Relaxed structures from a DFT study of CH4 adsorbed on bare wurtzite ZnO(10-10)

They can include metastable forms and reference structures, such as a clean host or a free molecule. Learned potentials proposed many of the starting structures, and made any amorphous part.

A slab (CH4O64Zn64), relaxed in r2SCAN+rVV10 with the first 64 atoms held:
133
Lattice="12.9027 0 0 0 10.3924 0 0 0 26" pbc="T T F"
O 1.611 1.972 5
O 4.837 1.972 5
O 8.062 1.972 5
O 11.288 1.972 5
O 1.611 7.168 5
O 4.837 7.168 5
O 8.062 7.168 5
O 11.288 7.168 5
Zn 1.607 0.163 5.344
Zn 4.833 0.163 5.344
Zn 8.059 0.163 5.344
Zn 11.284 0.163 5.344
Zn 1.607 5.359 5.344
Zn 4.833 5.359 5.344
Zn 8.059 5.359 5.344
Zn 11.284 5.359 5.344
Zn 3.224 2.578 5.815
Zn 6.45 2.578 5.815
Zn 9.675 2.578 5.815
Zn 12.901 2.578 5.815
Zn 3.224 7.774 5.815
Zn 6.45 7.774 5.815
Zn 9.675 7.774 5.815
Zn 12.901 7.774 5.815
O 3.22 4.541 5.964
O 6.446 4.541 5.964
O 9.671 4.541 5.964
O 12.897 4.541 5.964
O 3.22 9.737 5.964
O 6.446 9.737 5.964
O 9.671 9.737 5.964
O 12.897 9.737 5.964
O 0.003 1.941 7.765
O 3.228 1.941 7.765
O 6.454 1.941 7.765
O 9.68 1.941 7.765
O 0.003 7.137 7.765
O 3.228 7.137 7.765
O 6.454 7.137 7.765
O 9.68 7.137 7.765
Zn -0.001 5.179 7.878
Zn 3.225 5.179 7.878
Zn 6.45 5.179 7.878
Zn 9.676 5.179 7.878
Zn -0.001 10.376 7.878
Zn 3.225 10.376 7.878
Zn 6.45 10.376 7.878
Zn 9.676 10.376 7.878
Zn 1.616 2.556 8.675
Zn 4.841 2.556 8.675
Zn 8.067 2.556 8.675
Zn 11.293 2.556 8.675
Zn 1.616 7.752 8.675
Zn 4.841 7.752 8.675
Zn 8.067 7.752 8.675
Zn 11.293 7.752 8.675
O 1.612 4.53 8.758
O 4.838 4.53 8.758
O 8.064 4.53 8.758
O 11.289 4.53 8.758
O 1.612 9.726 8.758
O 4.838 9.726 8.758
O 8.064 9.726 8.758
O 11.289 9.726 8.758
O 1.613 1.931 10.556
O 4.839 1.934 10.558
O 8.067 1.933 10.56
O 11.299 1.935 10.563
Zn 1.612 5.154 10.641
Zn 4.842 5.154 10.64
Zn 8.064 5.154 10.642
Zn 11.29 5.152 10.641
O 1.613 7.128 10.559
O 4.842 7.128 10.558
O 8.065 7.129 10.56
O 11.289 7.127 10.558
Zn 1.614 10.351 10.64
Zn 4.839 10.353 10.64
Zn 8.064 10.351 10.642
Zn 11.29 10.354 10.64
Zn 3.221 2.585 11.439
Zn 6.452 2.581 11.439
Zn 9.682 2.581 11.439
Zn -0.001 7.776 11.438
Zn 3.228 7.773 11.437
Zn 6.452 7.778 11.441
Zn 9.678 7.779 11.439
Zn 0.011 2.58 11.457
O 0 4.538 11.55
O 3.228 4.543 11.547
O 3.227 9.731 11.549
O 6.452 4.539 11.555
O 9.677 4.539 11.553
O 0 9.735 11.55
O 6.45 9.736 11.555
O 9.678 9.736 11.553
O 3.227 1.945 13.336
O 12.901 7.137 13.35
O 0.014 1.947 13.369
O 6.454 1.946 13.354
O 9.681 1.946 13.354
O 3.23 7.139 13.351
O 6.448 7.143 13.355
O 9.677 7.142 13.352
Zn 0.005 5.169 13.496
Zn 3.224 5.171 13.493
Zn 6.447 5.178 13.503
Zn 9.679 5.177 13.5
Zn 3.225 10.378 13.488
Zn 6.449 10.375 13.502
Zn 9.677 10.374 13.501
Zn 12.901 10.374 13.491
Zn 4.835 2.76 13.965
Zn 8.067 2.768 13.966
Zn 11.297 2.763 13.969
Zn 1.613 7.953 13.961
Zn 4.837 7.968 13.97
Zn 8.064 7.96 13.968
Zn 11.291 7.96 13.968
Zn 1.628 2.737 14.06
O 1.615 4.573 14.315
O 4.835 4.568 14.322
O 8.064 4.576 14.318
O 11.291 4.572 14.317
O 1.613 9.762 14.312
O 4.834 9.776 14.326
O 8.063 9.768 14.319
O 11.292 9.769 14.319
H 1.741 1.234 15.897
H 2.361 2.918 16.288
H 3.403 1.472 16.439
C 2.386 1.852 16.532
H 2.043 1.738 17.559

A slab (CH4O64Zn64), relaxed in r2SCAN+rVV10 with the first 64 atoms held:
133
Lattice="12.9027 0 0 0 10.3924 0 0 0 26" pbc="T T F"
O 1.611 1.972 5
O 4.837 1.972 5
O 8.062 1.972 5
O 11.288 1.972 5
O 1.611 7.168 5
O 4.837 7.168 5
O 8.062 7.168 5
O 11.288 7.168 5
Zn 1.607 0.163 5.344
Zn 4.833 0.163 5.344
Zn 8.059 0.163 5.344
Zn 11.284 0.163 5.344
Zn 1.607 5.359 5.344
Zn 4.833 5.359 5.344
Zn 8.059 5.359 5.344
Zn 11.284 5.359 5.344
Zn 3.224 2.578 5.815
Zn 6.45 2.578 5.815
Zn 9.675 2.578 5.815
Zn 12.901 2.578 5.815
Zn 3.224 7.774 5.815
Zn 6.45 7.774 5.815
Zn 9.675 7.774 5.815
Zn 12.901 7.774 5.815
O 3.22 4.541 5.964
O 6.446 4.541 5.964
O 9.671 4.541 5.964
O 12.897 4.541 5.964
O 3.22 9.737 5.964
O 6.446 9.737 5.964
O 9.671 9.737 5.964
O 12.897 9.737 5.964
O 0.003 1.941 7.765
O 3.228 1.941 7.765
O 6.454 1.941 7.765
O 9.68 1.941 7.765
O 0.003 7.137 7.765
O 3.228 7.137 7.765
O 6.454 7.137 7.765
O 9.68 7.137 7.765
Zn -0.001 5.179 7.878
Zn 3.225 5.179 7.878
Zn 6.45 5.179 7.878
Zn 9.676 5.179 7.878
Zn -0.001 10.376 7.878
Zn 3.225 10.376 7.878
Zn 6.45 10.376 7.878
Zn 9.676 10.376 7.878
Zn 1.616 2.556 8.675
Zn 4.841 2.556 8.675
Zn 8.067 2.556 8.675
Zn 11.293 2.556 8.675
Zn 1.616 7.752 8.675
Zn 4.841 7.752 8.675
Zn 8.067 7.752 8.675
Zn 11.293 7.752 8.675
O 1.612 4.53 8.758
O 4.838 4.53 8.758
O 8.064 4.53 8.758
O 11.289 4.53 8.758
O 1.612 9.726 8.758
O 4.838 9.726 8.758
O 8.064 9.726 8.758
O 11.289 9.726 8.758
O 1.615 1.931 10.557
O 4.833 1.936 10.563
O 8.065 1.933 10.56
O 11.295 1.935 10.56
Zn 1.614 5.153 10.641
Zn 4.84 5.153 10.641
Zn 8.065 5.154 10.642
Zn 11.289 5.153 10.64
O 1.615 7.129 10.559
O 4.842 7.128 10.558
O 8.066 7.129 10.56
O 11.29 7.128 10.558
Zn 1.613 10.351 10.639
Zn 4.84 10.355 10.64
Zn 8.066 10.351 10.642
Zn 11.291 10.354 10.64
Zn 0.009 2.583 11.447
Zn 6.45 2.581 11.438
Zn 9.68 2.581 11.438
Zn 0 7.775 11.437
Zn 3.229 7.776 11.437
Zn 6.453 7.779 11.439
Zn 9.679 7.779 11.44
Zn 3.217 2.581 11.456
O -0.001 4.542 11.548
O 3.228 4.539 11.548
O 3.227 9.735 11.549
O 6.453 4.539 11.553
O 9.677 4.539 11.554
O 0 9.733 11.55
O 6.452 9.737 11.553
O 9.679 9.736 11.554
O 0.004 1.947 13.349
O 3.231 7.138 13.349
O 3.214 1.948 13.367
O 6.451 1.946 13.353
O 9.677 1.946 13.353
O 6.453 7.142 13.353
O 9.68 7.143 13.354
O 12.901 7.138 13.35
Zn 0.005 5.17 13.493
Zn 3.223 5.169 13.493
Zn 6.452 5.178 13.5
Zn 9.681 5.178 13.502
Zn 0.001 10.377 13.49
Zn 3.229 10.376 13.488
Zn 6.453 10.375 13.501
Zn 9.681 10.375 13.502
Zn 4.834 2.763 13.967
Zn 8.064 2.768 13.966
Zn 11.294 2.763 13.964
Zn 1.615 7.952 13.96
Zn 4.839 7.962 13.967
Zn 8.066 7.962 13.969
Zn 11.293 7.964 13.969
Zn 1.604 2.735 14.076
O 1.614 4.576 14.314
O 4.839 4.572 14.318
O 8.066 4.575 14.319
O 11.293 4.571 14.32
O 1.616 9.761 14.311
O 4.838 9.771 14.319
O 8.066 9.77 14.319
O 11.295 9.773 14.324
H 1.531 1.153 15.845
H 1.337 2.919 16.338
C 1.145 1.869 16.581
H 0.072 1.717 16.682
H 1.639 1.656 17.528

A slab (CH4O64Zn64), relaxed in r2SCAN+rVV10 with the first 64 atoms held:
133
Lattice="12.9027 0 0 0 10.3924 0 0 0 26" pbc="T T F"
O 1.611 1.972 5
O 4.837 1.972 5
O 8.062 1.972 5
O 11.288 1.972 5
O 1.611 7.168 5
O 4.837 7.168 5
O 8.062 7.168 5
O 11.288 7.168 5
Zn 1.607 0.163 5.344
Zn 4.833 0.163 5.344
Zn 8.059 0.163 5.344
Zn 11.284 0.163 5.344
Zn 1.607 5.359 5.344
Zn 4.833 5.359 5.344
Zn 8.059 5.359 5.344
Zn 11.284 5.359 5.344
Zn 3.224 2.578 5.815
Zn 6.45 2.578 5.815
Zn 9.675 2.578 5.815
Zn 12.901 2.578 5.815
Zn 3.224 7.774 5.815
Zn 6.45 7.774 5.815
Zn 9.675 7.774 5.815
Zn 12.901 7.774 5.815
O 3.22 4.541 5.964
O 6.446 4.541 5.964
O 9.671 4.541 5.964
O 12.897 4.541 5.964
O 3.22 9.737 5.964
O 6.446 9.737 5.964
O 9.671 9.737 5.964
O 12.897 9.737 5.964
O 0.003 1.941 7.765
O 3.228 1.941 7.765
O 6.454 1.941 7.765
O 9.68 1.941 7.765
O 0.003 7.137 7.765
O 3.228 7.137 7.765
O 6.454 7.137 7.765
O 9.68 7.137 7.765
Zn -0.001 5.179 7.878
Zn 3.225 5.179 7.878
Zn 6.45 5.179 7.878
Zn 9.676 5.179 7.878
Zn -0.001 10.376 7.878
Zn 3.225 10.376 7.878
Zn 6.45 10.376 7.878
Zn 9.676 10.376 7.878
Zn 1.616 2.556 8.675
Zn 4.841 2.556 8.675
Zn 8.067 2.556 8.675
Zn 11.293 2.556 8.675
Zn 1.616 7.752 8.675
Zn 4.841 7.752 8.675
Zn 8.067 7.752 8.675
Zn 11.293 7.752 8.675
O 1.612 4.53 8.758
O 4.838 4.53 8.758
O 8.064 4.53 8.758
O 11.289 4.53 8.758
O 1.612 9.726 8.758
O 4.838 9.726 8.758
O 8.064 9.726 8.758
O 11.289 9.726 8.758
O 1.615 1.932 10.559
O 4.842 1.932 10.558
O 8.066 1.933 10.56
O 11.29 1.932 10.558
Zn 1.614 5.155 10.639
Zn 4.839 5.158 10.64
Zn 8.065 5.154 10.642
Zn 11.291 5.158 10.64
O 1.614 7.127 10.557
O 4.835 7.131 10.562
O 8.066 7.128 10.559
O 11.297 7.131 10.562
Zn 1.614 10.349 10.641
Zn 4.841 10.349 10.64
Zn 11.289 10.349 10.64
Zn 8.065 10.35 10.642
Zn 0.001 2.58 11.437
Zn 3.228 2.579 11.437
Zn 6.453 2.582 11.439
Zn 9.679 2.582 11.439
Zn 6.451 7.777 11.436
Zn 9.681 7.777 11.437
Zn 0.011 7.778 11.451
Zn 3.218 7.779 11.451
O -0.001 9.736 11.548
O 3.228 9.737 11.548
O 0.001 4.538 11.551
O 3.227 4.537 11.55
O 6.451 4.54 11.553
O 9.679 4.54 11.553
O 6.453 9.735 11.554
O 9.677 9.735 11.554
O 12.901 1.943 13.35
O 3.231 1.943 13.35
O 6.451 1.945 13.353
O 9.68 1.945 13.353
O 0.011 7.144 13.358
O 3.218 7.144 13.356
O 6.455 7.141 13.351
O 9.678 7.141 13.351
Zn 0.002 5.181 13.491
Zn 3.227 5.181 13.489
Zn 6.453 5.178 13.501
Zn 9.679 5.178 13.501
Zn 0.004 10.367 13.493
Zn 3.225 10.367 13.493
Zn 6.449 10.373 13.502
Zn 9.682 10.373 13.502
Zn 1.615 2.756 13.962
Zn 4.839 2.769 13.968
Zn 8.066 2.763 13.968
Zn 11.293 2.768 13.968
Zn 4.837 7.955 13.961
Zn 8.066 7.965 13.965
Zn 11.295 7.957 13.961
Zn 1.614 7.941 14.07
O 1.615 4.566 14.316
O 4.837 4.577 14.32
O 8.066 4.571 14.318
O 11.295 4.577 14.32
O 1.614 9.777 14.313
O 4.838 9.763 14.321
O 8.066 9.772 14.319
O 11.294 9.764 14.32
H 1.631 6.325 15.878
H 0.751 7.792 16.485
H 2.533 7.782 16.477
C 1.639 7.165 16.582
H 1.64 6.732 17.582
